Relaxed structures: Zr5GaCd2

In Zr5GaCd2, a fraction x of the Cd atoms was replaced by In. Every composition used one cell of 16 atoms with 4 of these sites, and the atoms and the lattice relaxed.

Zr10Ga2Cd3In (Fmm2), relaxed in PBEsol (GPAW):
{"group": "Fmm2", "cell": {"a": 5.351, "b": 15.657, "c": 15.797}, "sites": [["Cd", "4a", 0, 0, 0.6657], ["Cd", "8c", 0, 0.1666, 0.9998], ["Ga", "8b", 0.25, 0.25, 0.2503], ["In", "4a", 0, 0, 0.3342], ["Zr", "8c", 0, 0.1044, 0.8193], ["Zr", "8c", 0, 0.1045, 0.1793], ["Zr", "8c", 0, 0.1809, 0.3955], ["Zr", "8c", 0, 0.1809, 0.6055], ["Zr", "8d", 0.2498, 0, 0.5003]]}

Zr5GaCdIn (Ima2), relaxed in PBEsol (GPAW):
{"group": "Ima2", "cell": {"a": 5.363, "b": 11.122, "c": 11.138}, "sites": [["Cd", "4b", 0.25, 0.6663, 0.4155], ["Ga", "4a", 0, 0, 0.2505], ["In", "4b", 0.25, 0.1654, 0.584], ["Zr", "4a", 0, 0, 0.7515], ["Zr", "4b", 0.25, 0.0745, 0.0353], ["Zr", "4b", 0.25, 0.2162, 0.3253], ["Zr", "4b", 0.25, 0.5765, 0.9644], ["Zr", "4b", 0.25, 0.7133, 0.6736]]}

Zr10Ga2CdIn3 (Fmm2), relaxed in PBEsol (GPAW):
{"group": "Fmm2", "cell": {"a": 5.368, "b": 15.808, "c": 15.72}, "sites": [["Cd", "4a", 0, 0, 0.8337], ["Ga", "8b", 0.25, 0.25, 0.2499], ["In", "4a", 0, 0, 0.1655], ["In", "8c", 0, 0.1655, 0.5005], ["Zr", "8c", 0, 0.1051, 0.3198], ["Zr", "8c", 0, 0.1054, 0.6819], ["Zr", "8c", 0, 0.1799, 0.1049], ["Zr", "8c", 0, 0.1805, 0.8947], ["Zr", "8d", 0.2497, 0, 0.9987]]}

Zr5GaIn2 (I4/mcm), relaxed in PBEsol (GPAW):
{"group": "I4/mcm", "cell": {"a": 11.164, "c": 5.371}, "sites": [["Ga", "4a", 0, 0, 0.25], ["In", "8h", 0.1657, 0.3343, 0.5], ["Zr", "4b", 0, 0.5, 0.25], ["Zr", "16k", 0.0749, 0.2138, 0]]}
